Relaxed structures: P4132 Ta3Al2C(110) on F-43m BeS(110)

1 cell of Ta3Al2C(110) on 4 of BeS(110), with [001] along [1-10]; the film is strained by −2.3% and −2.3% in the plane and +1.5% along its normal. The learned potential PET-MAD placed the film on the substrate, for up to three pairs of terminations. DFT then relaxed up to 6 Å on each side of the interface, with the rest of the substrate held and the rest of the film rigid, and the same atoms of each slab alone.

The interface (24 Al, 44 Be, 12 C, 44 S and 36 Ta atoms), relaxed in r2SCAN+rVV10:
160
Lattice="6.8798 0 0 0 9.7294 0 0 0 48" pbc="T T F"
S 1.717 3.59 7.366
S 5.157 3.59 7.366
S 1.717 8.455 7.366
S 5.157 8.455 7.366
Be 3.438 4.526 7.858
Be 6.877 4.526 7.858
Be 3.438 9.39 7.858
Be 6.877 9.39 7.858
Be 1.722 2.434 9.117
Be 5.162 2.434 9.117
Be 1.722 7.299 9.117
Be 5.162 7.299 9.117
S 0.002 1.22 9.174
S 3.441 1.22 9.174
S 0.002 6.085 9.174
S 3.441 6.085 9.174
S 1.72 3.641 10.872
S 5.16 3.641 10.872
Be 0.001 4.861 10.903
Be 3.441 4.861 10.903
S 1.72 8.506 10.872
S 5.16 8.506 10.872
Be 0.001 9.726 10.903
Be 3.441 9.726 10.903
S 0 1.216 12.596
S 3.44 1.216 12.596
Be 1.72 2.432 12.596
Be 5.16 2.432 12.596
S 0 6.081 12.596
S 3.44 6.081 12.596
Be 1.72 7.297 12.596
Be 5.16 7.297 12.596
Be 0 0 14.316
Be 3.44 0 14.316
S 1.72 3.649 14.316
S 5.16 3.649 14.316
Be 0 4.865 14.316
Be 3.44 4.865 14.316
S 1.72 8.513 14.316
S 5.16 8.513 14.316
S 0 1.216 16.036
S 3.44 1.216 16.036
Be 1.72 2.432 16.036
Be 5.16 2.432 16.036
S 0 6.081 16.036
S 3.44 6.081 16.036
Be 1.72 7.297 16.036
Be 5.16 7.297 16.036
Be 0 0 17.756
Be 3.44 0 17.756
S 1.72 3.649 17.756
S 5.16 3.649 17.756
Be 0 4.865 17.756
Be 3.44 4.865 17.756
S 1.72 8.513 17.756
S 5.16 8.513 17.756
S 0 1.216 19.476
S 3.44 1.216 19.476
Be 1.72 2.432 19.476
Be 5.16 2.432 19.476
S 0 6.081 19.476
S 3.44 6.081 19.476
Be 1.72 7.297 19.476
Be 5.16 7.297 19.476
S 5.167 8.577 21.14
Be 3.428 0.023 21.186
Be 0.009 0.053 21.244
S 1.719 3.644 21.189
S 5.162 3.593 21.226
Be 3.467 4.835 21.178
Be 6.853 4.832 21.17
S 1.711 8.534 21.194
S 3.492 6.107 22.817
S 6.826 6.068 22.829
Be 1.721 7.206 22.818
Be 5.18 7.318 22.772
S 3.405 1.234 22.948
Be 1.684 2.458 22.897
Be 5.162 2.429 23.023
S 0.03 1.22 23.074
Be 3.546 9.524 24.409
S 1.666 4.076 24.544
S 5.263 8.467 24.476
S 5.044 3.693 24.743
Be 6.629 5.022 24.663
Be 3.5 5.165 24.692
S 1.739 8.102 24.679
Be 0.195 9.654 24.897
Al 2.675 0.643 26.41
Ta 1.525 6.151 26.436
Ta 3.753 7.789 26.417
Al 2.18 3.145 26.509
Al 5.709 5.733 27.235
Ta 4.961 2.9 27.287
Al 6.486 8.185 27.429
Ta 0.253 1.16 27.462
C 2.635 6.891 28.049
Al 4.68 0.194 28.097
Al 0.488 3.945 28.168
Ta 3.21 4.839 28.466
Ta 2.083 8.922 28.617
Ta 2.654 2.024 28.95
C 4.372 3.264 29.372
Ta 0.926 6.464 29.395
Ta 4.352 7.327 29.372
C 0.916 0.841 29.454
Ta 6.045 2.049 29.92
Ta 5.528 4.866 30.259
Ta 6.608 8.95 30.277
Al 3.985 0.135 30.652
Al 1.287 3.929 30.654
C 6.075 6.902 30.671
Al 3.025 5.681 31.364
Al 2.25 8.104 31.384
Ta 1.467 1.195 31.521
Ta 3.801 2.884 31.517
Ta 0.365 6.066 32.345
Ta 4.905 7.733 32.341
Al 5.691 0.814 32.493
Al 6.464 3.248 32.492
C 2.634 2.032 33.184
Al 4.73 5.003 33.209
Al 0.543 8.792 33.214
Ta 2.094 4.083 33.584
Ta 3.178 9.713 33.586
Ta 2.635 6.899 33.995
Ta 0.918 1.592 34.465
Ta 4.356 2.472 34.461
C 0.918 5.673 34.464
C 4.356 8.121 34.462
Ta 6.076 6.895 34.93
Ta 6.619 4.082 35.339
Ta 5.533 9.708 35.343
C 6.078 2.031 35.745
Al 3.982 5 35.7
Al 1.29 8.789 35.703
Al 3.012 0.82 36.426
Al 2.259 3.242 36.426
Ta 1.472 6.079 36.561
Ta 3.801 7.709 36.563
Ta 0.367 1.189 37.389
Ta 4.903 2.872 37.388
Al 5.697 5.668 37.51
Al 6.454 8.118 37.512
Al 4.717 0.149 38.241
Al 0.555 3.911 38.24
C 2.635 6.896 38.282
Ta 3.191 4.845 38.608
Ta 2.08 8.948 38.614
Ta 2.633 2.03 39.04
Ta 0.869 6.465 39.463
Ta 4.399 7.322 39.466
C 0.945 0.78 39.608
C 4.321 3.282 39.608
Ta 6.075 2.031 39.903
Ta 5.582 4.855 40.21
Ta 6.567 8.932 40.211
Al 3.936 0.058 40.666
Al 1.335 4.005 40.667
C 6.078 6.897 40.698

The strained slab of P4132 Ta3Al2C(110) alone (24 Al, 12 C and 36 Ta atoms), relaxed in r2SCAN+rVV10:
72
Lattice="6.8798 0 0 0 9.7294 0 0 0 28" pbc="T T F"
Al 2.972 0.812 6.793
Al 2.288 3.311 6.793
Ta 1.454 6.204 7.039
Ta 3.806 7.648 7.039
Ta 0.313 1.181 7.862
Ta 4.947 2.943 7.862
Al 5.667 5.709 7.879
Al 6.473 8.144 7.88
Al 4.715 0.197 8.57
Al 0.545 3.927 8.571
C 2.629 6.927 8.576
Ta 3.21 4.864 8.958
Ta 2.049 8.99 8.958
Ta 2.63 2.062 9.415
C 0.906 0.858 9.88
C 4.354 3.268 9.881
Ta 0.927 6.488 9.873
Ta 4.332 7.366 9.872
Ta 6.069 2.062 10.367
Ta 6.609 8.971 10.749
Ta 5.53 4.883 10.75
Al 3.979 0.171 11.113
Al 1.28 3.953 11.113
C 6.07 6.927 11.146
Al 3.016 5.71 11.838
Al 2.242 8.145 11.838
Ta 1.461 1.217 11.988
Ta 3.799 2.906 11.989
Ta 0.359 6.095 12.811
Ta 4.899 7.761 12.808
Al 5.685 0.843 12.959
Al 6.458 3.277 12.959
C 2.628 2.061 13.65
Al 4.724 5.032 13.676
Al 0.537 8.821 13.681
Ta 3.172 0.012 14.052
Ta 2.088 4.112 14.05
Ta 2.629 6.928 14.462
Ta 0.912 1.621 14.931
Ta 4.35 2.501 14.927
C 0.912 5.702 14.93
C 4.35 8.15 14.929
Ta 6.07 6.924 15.396
Ta 5.527 0.008 15.809
Ta 6.614 4.111 15.806
C 6.072 2.06 16.211
Al 3.976 5.029 16.166
Al 1.284 8.818 16.169
Al 3.006 0.849 16.893
Al 2.253 3.271 16.892
Ta 1.466 6.107 17.028
Ta 3.795 7.738 17.03
Ta 0.361 1.218 17.856
Ta 4.897 2.901 17.854
Al 5.691 5.697 17.977
Al 6.448 8.147 17.979
Al 4.711 0.178 18.707
Al 0.549 3.939 18.707
C 2.629 6.925 18.748
Ta 3.185 4.874 19.075
Ta 2.074 8.977 19.081
Ta 2.627 2.059 19.507
Ta 0.863 6.494 19.93
Ta 4.393 7.351 19.933
C 0.938 0.809 20.075
C 4.315 3.311 20.074
Ta 6.069 2.06 20.37
Ta 5.576 4.884 20.677
Ta 6.561 8.961 20.678
Al 3.93 0.087 21.132
Al 1.329 4.034 21.134
C 6.072 6.926 21.164

The interface (24 Al, 44 Be, 12 C, 44 S and 36 Ta atoms), relaxed in r2SCAN+rVV10:
160
Lattice="6.8798 0 0 0 9.7294 0 0 0 48" pbc="T T F"
S 1.717 3.59 7.217
S 5.157 3.59 7.217
S 1.717 8.455 7.217
S 5.157 8.455 7.217
Be 3.438 4.526 7.709
Be 6.877 4.526 7.709
Be 3.438 9.39 7.709
Be 6.877 9.39 7.709
S 0.002 1.22 9.025
S 3.441 1.22 9.025
Be 1.722 2.434 8.967
Be 5.162 2.434 8.967
S 0.002 6.085 9.025
S 3.441 6.085 9.025
Be 1.722 7.299 8.967
Be 5.162 7.299 8.967
S 1.72 3.641 10.723
S 5.16 3.641 10.723
S 1.72 8.506 10.723
S 5.16 8.506 10.723
Be 0.001 4.861 10.754
Be 3.441 4.861 10.754
Be 0.001 9.726 10.754
Be 3.441 9.726 10.754
S 0 1.216 12.447
S 3.44 1.216 12.447
Be 1.72 2.432 12.447
Be 5.16 2.432 12.447
S 0 6.081 12.447
S 3.44 6.081 12.447
Be 1.72 7.297 12.447
Be 5.16 7.297 12.447
Be 0 0 14.167
Be 3.44 0 14.167
S 1.72 3.649 14.167
S 5.16 3.649 14.167
Be 0 4.865 14.167
Be 3.44 4.865 14.167
S 1.72 8.513 14.167
S 5.16 8.513 14.167
S 0 1.216 15.887
S 3.44 1.216 15.887
Be 1.72 2.432 15.887
Be 5.16 2.432 15.887
S 0 6.081 15.887
S 3.44 6.081 15.887
Be 1.72 7.297 15.887
Be 5.16 7.297 15.887
Be 0 0 17.607
Be 3.44 0 17.607
S 1.72 3.649 17.607
S 5.16 3.649 17.607
Be 0 4.865 17.607
Be 3.44 4.865 17.607
S 1.72 8.513 17.607
S 5.16 8.513 17.607
S 0 1.216 19.327
S 3.44 1.216 19.327
Be 1.72 2.432 19.327
Be 5.16 2.432 19.327
S 0 6.081 19.327
S 3.44 6.081 19.327
Be 1.72 7.297 19.327
Be 5.16 7.297 19.327
S 5.163 3.648 21.025
Be 3.436 4.842 21.021
Be 0.004 4.859 21.046
S 1.717 8.535 21.009
S 5.152 8.529 21.039
Be 3.439 0.019 21.071
Be 6.87 0.02 21.074
S 1.716 3.63 21.056
Be 5.156 2.434 22.73
S 3.439 6.095 22.733
S 6.878 6.105 22.744
Be 1.724 7.275 22.664
Be 5.181 7.306 22.736
S 3.452 1.236 22.825
S 6.853 1.215 22.832
Be 1.682 2.397 22.785
Be 3.353 4.712 24.218
S 1.782 8.56 24.264
S 5.113 3.723 24.383
S 1.648 3.668 24.453
S 5.19 8.466 24.458
Be 3.5 0.022 24.564
Be 6.863 5.073 24.576
Be 0.019 9.712 24.606
C 0.039 5.648 26.252
Al 4.89 2.557 26.401
Al 2.163 8.481 26.518
Ta 6.304 7.685 26.583
Ta 0.656 3.578 26.794
Ta 0.125 0.744 27.28
C 1.792 2.031 27.623
Ta 5.356 5.237 27.768
Ta 1.615 6.043 27.762
C 5.357 9.165 27.757
Ta 3.486 0.742 27.977
Ta 2.958 3.59 28.538
Ta 4.08 7.66 28.556
C 3.48 5.63 28.837
Al 5.599 2.667 28.874
Al 1.401 8.606 28.944
Al 0.436 4.417 29.647
Al 6.551 6.85 29.649
Ta 1.232 1.595 29.792
Ta 5.735 9.714 29.836
Ta 4.676 4.834 30.584
Ta 2.316 6.444 30.591
Al 3.884 1.995 30.712
Al 3.109 9.292 30.738
C 0.068 0.785 31.445
Al 2.155 3.746 31.464
Al 4.84 7.536 31.464
Ta 6.393 2.829 31.848
Ta 0.597 8.459 31.85
Ta 0.054 5.645 32.26
Ta 5.217 0.338 32.729
Ta 1.775 1.218 32.725
C 5.217 4.42 32.728
C 1.775 6.867 32.727
Ta 3.495 5.642 33.194
Ta 4.039 2.828 33.604
Ta 2.952 8.454 33.607
C 3.496 0.778 34.007
Al 1.405 3.749 33.977
Al 5.588 7.535 33.98
Al 6.548 1.999 34.699
Al 0.44 9.291 34.699
Ta 5.765 4.812 34.846
Ta 1.229 6.472 34.848
Ta 2.323 1.616 35.657
Ta 4.666 9.669 35.66
Al 3.109 4.423 35.801
Al 3.882 6.859 35.802
Al 4.847 2.675 36.532
C 0.055 5.643 36.512
Al 2.143 8.611 36.53
Ta 0.598 3.603 36.879
Ta 6.391 7.686 36.882
Ta 0.055 0.78 37.268
C 1.758 1.982 37.759
Ta 5.196 5.206 37.772
Ta 1.79 6.081 37.773
C 5.235 9.308 37.765
Ta 3.492 0.776 38.214
Ta 2.932 3.574 38.624
Ta 4.058 7.712 38.627
Al 5.592 2.655 39.055
C 3.496 5.644 39.073
Al 1.392 8.622 39.051
Ta 1.175 1.661 39.77
Ta 5.818 9.617 39.774
Al 0.483 4.424 39.85
Al 6.5 6.86 39.868
Ta 4.676 4.871 40.588
Ta 2.308 6.407 40.587
Al 3.809 2.063 40.828
Al 3.181 9.227 40.819

The strained slab of P4132 Ta3Al2C(110) alone (24 Al, 12 C and 36 Ta atoms), relaxed in r2SCAN+rVV10:
72
Lattice="6.8798 0 0 0 9.7294 0 0 0 28" pbc="T T F"
Al 4.839 2.755 6.832
Al 2.13 8.595 6.832
C 0.044 5.675 6.877
Ta 0.534 3.626 7.329
Ta 6.435 7.724 7.329
Ta 0.045 0.81 7.603
C 1.807 2.056 7.892
C 5.162 9.295 7.893
Ta 5.216 5.237 8.018
Ta 1.753 6.113 8.018
Ta 3.484 0.81 8.423
Ta 2.92 3.63 8.894
Ta 4.049 7.72 8.894
Al 5.571 2.693 9.28
C 3.485 5.675 9.252
Al 1.398 8.657 9.281
Al 0.418 4.455 10.003
Al 6.55 6.896 10.004
Ta 1.202 1.665 10.117
Ta 5.767 9.685 10.118
Ta 4.654 4.862 10.959
Ta 2.315 6.488 10.959
Al 3.865 2.025 11.085
Al 3.104 9.324 11.086
C 0.044 0.811 11.766
Al 2.141 3.781 11.816
Al 4.828 7.569 11.818
Ta 6.382 2.861 12.188
Ta 0.586 8.491 12.19
Ta 0.044 5.676 12.6
Ta 5.206 0.37 13.069
Ta 1.764 1.25 13.065
C 5.206 4.451 13.068
C 1.764 6.899 13.067
Ta 3.484 5.673 13.534
Ta 4.028 2.86 13.944
Ta 2.942 8.486 13.947
C 3.485 0.81 14.346
Al 1.394 3.78 14.317
Al 5.577 7.566 14.32
Al 6.537 2.03 15.039
Al 0.429 9.323 15.039
Ta 5.754 4.843 15.186
Ta 1.219 6.503 15.188
Ta 2.312 1.648 15.997
Ta 4.655 9.701 16
Al 3.099 4.455 16.141
Al 3.871 6.891 16.142
Al 4.836 2.707 16.872
C 0.044 5.675 16.852
Al 2.132 8.642 16.87
Ta 0.587 3.634 17.218
Ta 6.38 7.717 17.221
Ta 0.044 0.811 17.608
C 1.747 2.013 18.099
Ta 5.186 5.237 18.112
Ta 1.78 6.112 18.113
C 5.224 9.339 18.105
Ta 3.481 0.807 18.554
Ta 2.921 3.605 18.964
Ta 4.047 7.744 18.966
Al 5.581 2.687 19.395
C 3.485 5.675 19.413
Al 1.381 8.654 19.391
Ta 1.164 1.693 20.11
Ta 5.807 9.649 20.113
Al 0.472 4.455 20.19
Al 6.489 6.891 20.208
Ta 4.665 4.902 20.928
Ta 2.297 6.439 20.927
Al 3.798 2.094 21.168
Al 3.17 9.258 21.159

The interface (24 Al, 44 Be, 12 C, 44 S and 36 Ta atoms), relaxed in r2SCAN+rVV10:
160
Lattice="6.8798 0 0 0 9.7294 0 0 0 48" pbc="T T F"
S 1.717 3.59 7.286
S 5.157 3.59 7.286
S 1.717 8.455 7.286
S 5.157 8.455 7.286
Be 3.438 4.526 7.777
Be 6.877 4.526 7.777
Be 3.438 9.39 7.777
Be 6.877 9.39 7.777
Be 1.722 2.434 9.036
Be 5.162 2.434 9.036
Be 1.722 7.299 9.036
Be 5.162 7.299 9.036
S 0.002 1.22 9.094
S 3.441 1.22 9.094
S 0.002 6.085 9.094
S 3.441 6.085 9.094
S 1.72 3.641 10.792
S 5.16 3.641 10.792
Be 0.001 4.861 10.822
Be 3.441 4.861 10.822
S 1.72 8.506 10.792
S 5.16 8.506 10.792
Be 0.001 9.726 10.822
Be 3.441 9.726 10.822
S 0 1.216 12.515
S 3.44 1.216 12.515
Be 1.72 2.432 12.515
Be 5.16 2.432 12.515
S 0 6.081 12.515
S 3.44 6.081 12.515
Be 1.72 7.297 12.515
Be 5.16 7.297 12.515
Be 0 0 14.235
Be 3.44 0 14.235
S 1.72 3.649 14.235
S 5.16 3.649 14.235
Be 0 4.865 14.235
Be 3.44 4.865 14.235
S 1.72 8.513 14.235
S 5.16 8.513 14.235
S 0 1.216 15.955
S 3.44 1.216 15.955
Be 1.72 2.432 15.955
Be 5.16 2.432 15.955
S 0 6.081 15.955
S 3.44 6.081 15.955
Be 1.72 7.297 15.955
Be 5.16 7.297 15.955
Be 0 0 17.675
Be 3.44 0 17.675
S 1.72 3.649 17.675
S 5.16 3.649 17.675
Be 0 4.865 17.675
Be 3.44 4.865 17.675
S 1.72 8.513 17.675
S 5.16 8.513 17.675
S 0 1.216 19.395
S 3.44 1.216 19.395
Be 1.72 2.432 19.395
Be 5.16 2.432 19.395
S 0 6.081 19.395
S 3.44 6.081 19.395
Be 1.72 7.297 19.395
Be 5.16 7.297 19.395
S 1.735 3.658 21.109
S 5.169 3.651 21.112
Be 0.013 4.87 21.129
Be 3.45 4.876 21.146
S 1.734 8.498 21.099
S 5.163 8.499 21.114
Be 0.018 9.709 21.093
Be 3.443 9.717 21.092
S 0.034 1.23 22.782
S 3.451 1.23 22.832
Be 5.184 2.393 22.787
Be 1.711 2.458 22.822
Be 5.181 7.247 22.82
Be 1.756 7.302 22.845
S 3.453 6.041 22.92
S 0.026 6.089 22.856
Be 3.461 9.451 24.211
Be 0.172 0 24.419
S 5.213 3.593 24.507
Be 6.851 4.85 24.533
S 1.782 8.456 24.54
S 5.272 8.536 24.489
S 1.667 3.614 24.567
Be 3.355 4.853 24.724
Ta 0.314 2.798 26.595
Al 5.564 7.343 26.598
Al 6.462 0.173 26.811
Ta 5.039 4.646 26.755
Al 0.624 5.593 27.214
Al 4.62 1.91 27.334
C 2.61 8.589 27.577
Ta 3.157 6.543 27.82
Ta 2.068 0.897 27.909
Ta 2.625 3.716 28.129
C 0.866 2.544 28.637
Ta 0.818 8.12 28.575
Ta 4.388 9.062 28.579
C 4.317 4.939 28.706
Ta 6.061 3.742 29.166
Ta 5.476 6.559 29.535
Ta 6.619 0.919 29.551
Al 3.974 1.835 29.89
Al 1.245 5.629 29.852
C 6.053 8.601 29.922
Al 2.233 0.082 30.631
Al 2.99 7.369 30.624
Ta 1.463 2.885 30.741
Ta 3.767 4.576 30.762
Ta 0.352 7.774 31.572
Ta 4.881 9.411 31.582
Al 5.667 2.518 31.742
Al 6.45 4.958 31.737
C 2.609 3.729 32.426
Al 0.518 0.76 32.457
Al 4.705 6.7 32.451
Ta 3.153 1.68 32.828
Ta 2.069 5.78 32.826
Ta 2.61 8.595 33.238
C 4.331 0.088 33.705
Ta 0.893 3.289 33.707
Ta 4.331 4.169 33.703
C 0.893 7.37 33.706
Ta 6.051 8.592 34.172
Ta 5.508 1.676 34.585
Ta 6.594 5.779 34.582
Al 1.264 0.756 34.958
C 6.052 3.729 34.984
Al 3.96 6.699 34.955
Al 2.995 2.512 35.676
Al 2.224 4.949 35.677
Ta 1.438 7.764 35.819
Ta 3.787 9.421 35.821
Ta 0.33 2.88 36.645
Ta 4.89 4.578 36.642
Al 6.425 0.09 36.761
Al 5.676 7.365 36.76
Al 4.675 1.829 37.545
Al 0.544 5.629 37.544
C 2.61 8.594 37.459
Ta 2.046 0.906 37.832
Ta 3.172 6.554 37.827
Ta 2.611 3.729 38.208
C 0.925 2.531 38.743
C 4.296 4.932 38.738
Ta 0.984 8.132 38.842
Ta 4.235 9.054 38.84
Ta 6.046 3.728 39.217
Ta 6.603 0.898 39.507
Ta 5.496 6.558 39.509
C 6.053 8.594 39.789
Al 4.048 1.886 40.161
Al 1.175 5.567 40.161
Al 2.176 0.133 40.719
Ta 1.542 2.84 40.7
Ta 3.686 4.618 40.698
Al 3.047 7.321 40.719

The strained slab of P4132 Ta3Al2C(110) alone (24 Al, 12 C and 36 Ta atoms), relaxed in r2SCAN+rVV10:
72
Lattice="6.8798 0 0 0 9.7294 0 0 0 28" pbc="T T F"
Al 6.595 0.07 6.946
Al 5.701 7.271 6.946
Ta 0.349 2.793 7.003
Ta 5.068 4.548 7.002
Al 4.694 1.832 7.503
Al 0.722 5.509 7.503
C 2.708 8.536 7.893
Ta 2.144 0.837 8.18
Ta 3.272 6.504 8.179
Ta 2.708 3.671 8.429
Ta 0.919 8.054 8.87
Ta 4.498 9.017 8.87
C 0.962 2.478 8.961
C 4.454 4.864 8.961
Ta 6.148 3.671 9.48
Ta 6.723 0.832 9.834
Ta 5.574 6.509 9.833
Al 4.076 1.775 10.145
Al 1.341 5.567 10.145
C 6.148 8.535 10.221
Al 2.336 0.028 10.923
Al 3.08 7.314 10.922
Ta 1.554 2.818 11.045
Ta 3.863 4.523 11.045
Ta 0.444 7.72 11.873
Ta 4.973 9.351 11.873
Al 5.754 2.448 12.032
Al 6.543 4.891 12.032
C 2.707 3.67 12.719
Al 4.802 6.641 12.745
Al 0.616 0.701 12.75
Ta 3.251 1.621 13.121
Ta 2.166 5.721 13.119
Ta 2.708 8.537 13.531
C 4.428 0.03 13.998
Ta 0.99 3.23 14
Ta 4.428 4.11 13.996
C 0.99 7.311 13.999
Ta 6.148 8.533 14.465
Ta 5.606 1.617 14.878
Ta 6.692 5.72 14.875
Al 4.058 6.641 15.248
Al 1.361 0.697 15.251
C 6.149 3.67 15.278
Al 3.093 2.454 15.97
Al 2.322 4.891 15.97
Ta 1.535 7.705 16.112
Ta 3.884 9.362 16.115
Ta 0.427 2.821 16.938
Ta 4.987 4.52 16.935
Al 6.522 0.031 17.054
Al 5.773 7.306 17.053
Al 4.773 1.77 17.838
Al 0.642 5.57 17.838
C 2.707 8.535 17.752
Ta 2.143 0.848 18.125
Ta 3.27 6.496 18.121
Ta 2.709 3.671 18.501
C 1.022 2.472 19.037
C 4.393 4.873 19.031
Ta 1.082 8.073 19.135
Ta 4.332 8.995 19.134
Ta 6.143 3.669 19.511
Ta 6.701 0.84 19.8
Ta 5.594 6.5 19.802
C 6.151 8.535 20.082
Al 4.145 1.828 20.455
Al 1.272 5.508 20.455
Al 2.273 0.074 21.012
Ta 1.639 2.781 20.993
Ta 3.783 4.559 20.992
Al 3.145 7.262 21.012
